Relaxed surfaces of BaSr4O5 (R-3m)

Miller indices refer to the conventional cell with roughly a = 3.6 Å, c = 91.8 Å. A slab's termination, or an adsorbate's site, needn't be the most stable one. Unless it was free, the lattice is the bulk crystal's, which may come from another functional.

A (1 0 -1 22) slab (10 Ba, 50 O and 40 Sr atoms), relaxed in r2SCAN+rVV10:
100
Lattice="3.6386 0 0 0 38.3634 0 0 0 29.3216" pbc="T T F"
O 0 24.466 8.329
Ba 0 37.533 8.264
O 1.819 35.768 8.401
Sr 0 33.812 8.474
Sr 0 30.238 8.603
O 1.819 32.129 8.587
Sr 0 26.686 8.739
O 1.819 28.564 8.751
O 0 1.746 9.076
Sr 1.819 23.697 9.465
Sr 0 4.194 9.722
O 0 6.506 10.537
O 1.819 26.024 10.557
Ba 1.819 1.123 10.651
Sr 0 12.938 10.82
O 1.819 14.883 10.834
Sr 0 16.595 10.782
O 1.819 18.609 10.809
Sr 0 20.197 10.843
O 0 37.388 10.811
Ba 0 9.065 10.867
O 1.819 11.175 10.881
O 0 33.882 10.961
Sr 1.819 35.673 10.958
O 0 30.302 11.136
Sr 1.819 32.059 11.088
Sr 1.819 28.428 11.248
O 1.819 3.711 11.263
O 0 22.671 11.326
Sr 1.819 6.123 12.116
Sr 0 25.331 12.109
O 1.819 8.53 12.851
O 0 27.789 12.99
Sr 1.819 22.254 13.064
O 0 20.278 13.233
Ba 0 3.012 13.259
O 0 13.092 13.312
Sr 1.819 14.848 13.339
O 0 16.698 13.26
O 1.819 1.06 13.445
Sr 1.819 18.475 13.35
Sr 0 37.625 13.398
Ba 1.819 11.067 13.511
O 1.819 35.805 13.483
Sr 0 33.929 13.564
Sr 0 30.251 13.739
O 1.819 32.161 13.654
O 0 5.547 13.941
O 1.819 24.689 13.851
Sr 0 7.994 14.661
Sr 1.819 27.176 14.661
O 0 10.442 15.38
O 1.819 29.663 15.47
Sr 0 24.101 15.583
O 1.819 22.191 15.667
Ba 1.819 4.921 15.811
O 1.819 18.547 15.839
Sr 0 20.423 15.758
O 1.819 14.928 15.877
Sr 0 16.727 15.924
Sr 1.819 1.14 15.983
O 0 2.896 16.01
Sr 1.819 35.877 15.971
Ba 0 12.976 16.063
O 0 34.074 16.089
O 0 37.654 16.061
O 0 26.563 16.332
Sr 1.819 32.098 16.257
O 1.819 7.459 16.47
Sr 1.819 9.865 17.206
Sr 0 29.02 17.213
O 0 31.681 17.995
O 1.819 12.278 18.059
Sr 1.819 25.924 18.074
Sr 1.819 22.293 18.234
O 0 24.049 18.185
O 1.819 4.813 18.44
Sr 1.819 18.679 18.364
O 0 20.47 18.361
O 1.819 1.105 18.488
Sr 0 3.051 18.502
Ba 0 6.924 18.454
O 0 16.964 18.511
Sr 0 34.155 18.478
O 1.819 35.743 18.513
Sr 0 37.757 18.539
Ba 1.819 14.866 18.671
O 0 9.483 18.784
O 1.819 28.328 18.764
Sr 0 11.795 19.6
Sr 1.819 30.655 19.856
O 0 14.242 20.246
O 1.819 25.788 20.57
Sr 0 27.666 20.583
O 1.819 22.223 20.735
Sr 0 24.114 20.719
Sr 0 20.54 20.848
O 1.819 18.584 20.921
O 0 29.886 20.992
Ba 0 16.819 21.058

A (0001) slab (4 Ba, 20 O and 16 Sr atoms), relaxed in r2SCAN+rVV10 with the first 30 atoms held:
40
Lattice="3.6386 0 0 0 6.3022 0 0 0 46.4229" pbc="T T F"
O 0 0 12.541
O 1.819 3.151 12.541
Sr 0 2.101 14.024
Sr 1.819 5.252 14.024
O 1.819 1.05 15.504
O 0 4.201 15.504
Sr 0 0 17.039
Sr 1.819 3.151 17.039
O 1.819 1.05 18.573
O 0 4.201 18.573
Sr 0 2.101 20.054
Sr 1.819 5.252 20.054
O 0 0 21.534
O 1.819 3.151 21.534
Sr 1.819 1.05 23.069
Sr 0 4.201 23.069
O 0 0 24.603
O 1.819 3.151 24.603
Sr 0 2.101 26.083
Sr 1.819 5.252 26.083
O 1.819 1.05 27.567
O 0 4.201 27.567
Sr 0 0 29.05
Sr 1.819 3.151 29.05
O 0 2.101 30.523
O 1.819 5.252 30.523
Ba 1.819 1.05 32.207
Ba 0 4.201 32.207
O 0 2.101 33.891
O 1.819 5.252 33.891
Ba 0 0.249 8.217
O 1.819 5.481 9.492
O 0 1.942 9.748
Sr 0 4.13 10.913
Sr 1.819 1.068 11.18
Sr 1.819 3.169 35.245
Sr 0 6.23 35.508
O 0 4.043 36.677
O 1.819 1.279 36.93
Ba 0 2.348 38.206

A (10-14) slab (12 Ba, 60 O and 48 Sr atoms), relaxed in r2SCAN+rVV10 with the first 40 atoms held:
120
Lattice="3.6386 0 0 0 30.9098 0 0 0 36.4303" pbc="T T F"
O 0 10.662 15.191
O 0 25.827 15.231
O 1.819 1.317 15.413
O 1.819 16.779 15.412
Sr 0 6.257 15.796
Sr 0 21.429 15.835
Sr 1.819 12.325 16.023
Ba 1.819 27.638 16.043
O 1.819 7.869 16.635
Sr 0 0 16.654
Sr 0 15.455 16.654
O 1.819 23.041 16.674
Ba 1.819 3.271 17.266
Sr 1.819 18.585 17.285
Sr 0 9.481 17.474
Sr 0 24.653 17.513
O 1.819 14.131 17.896
O 1.819 29.593 17.895
O 0 5.083 18.077
O 0 20.248 18.117
O 1.819 11.09 18.313
O 1.819 26.256 18.353
O 0 1.745 18.535
O 0 17.207 18.534
Sr 1.819 6.685 18.918
Sr 1.819 21.857 18.957
Sr 0 12.754 19.145
Ba 0 28.067 19.165
Sr 1.819 0.428 19.776
O 0 8.297 19.757
Sr 1.819 15.883 19.776
O 0 23.469 19.796
Ba 0 3.7 20.387
Sr 0 19.013 20.407
Sr 1.819 9.91 20.596
Sr 1.819 25.081 20.635
O 0 14.559 21.018
O 0 30.021 21.017
O 1.819 5.511 21.199
O 1.819 20.676 21.239
Ba 0 2.085 7.875
Sr 0 17.351 8.347
O 1.819 3.757 8.68
O 1.819 18.931 8.932
O 1.819 0.675 9.057
O 1.819 16.008 9.339
Sr 0 5.439 9.592
Sr 0 20.606 9.724
O 1.819 6.933 10.437
Sr 0 30.15 10.373
O 1.819 22.111 10.525
Sr 0 14.592 10.571
Ba 1.819 2.451 11.037
Sr 1.819 17.745 11.246
Sr 0 8.595 11.287
Sr 0 23.769 11.315
O 1.819 28.939 11.517
O 0 4.257 11.768
O 1.819 13.402 11.752
O 0 19.411 11.911
O 1.819 25.291 12.107
O 0 0.907 12.22
O 1.819 10.091 12.155
O 0 16.357 12.336
Ba 0 27.195 12.605
Sr 1.819 5.833 12.699
Sr 0 11.825 12.752
Sr 1.819 21.028 12.784
O 0 7.418 13.495
O 0 22.617 13.539
Sr 1.819 30.439 13.514
Sr 1.819 14.976 13.621
Ba 0 2.816 14.139
Sr 0 18.144 14.227
Sr 1.819 9.074 14.381
Sr 1.819 24.287 14.4
O 0 29.164 14.716
O 0 13.713 14.823
O 1.819 4.627 14.945
O 1.819 19.807 15.015
O 0 11.531 21.416
O 0 26.711 21.486
O 1.819 17.626 21.607
O 1.819 2.174 21.714
Sr 0 7.051 22.031
Sr 0 22.265 22.049
Sr 1.819 13.194 22.203
Ba 1.819 28.522 22.291
Sr 0 16.363 22.809
Sr 0 0.899 22.916
O 1.819 8.722 22.892
O 1.819 23.92 22.936
Sr 0 10.31 23.646
Sr 1.819 19.513 23.678
Sr 0 25.505 23.731
Ba 1.819 4.143 23.825
O 1.819 14.982 24.094
O 1.819 30.431 24.21
O 0 6.047 24.324
O 0 21.247 24.275
O 1.819 11.928 24.519
O 0 17.936 24.678
O 1.819 27.081 24.662
O 0 2.399 24.913
Sr 1.819 7.569 25.116
Sr 1.819 22.744 25.143
Sr 0 13.594 25.184
Ba 0 28.887 25.393
O 0 9.228 25.905
Sr 1.819 16.746 25.86
O 0 24.405 25.993
Sr 1.819 1.188 26.057
Sr 1.819 10.732 26.707
Sr 1.819 25.899 26.839
O 0 15.33 27.091
O 0 30.663 27.373
O 0 12.407 27.498
O 0 27.581 27.75
Sr 1.819 13.988 28.083
Ba 1.819 29.253 28.555
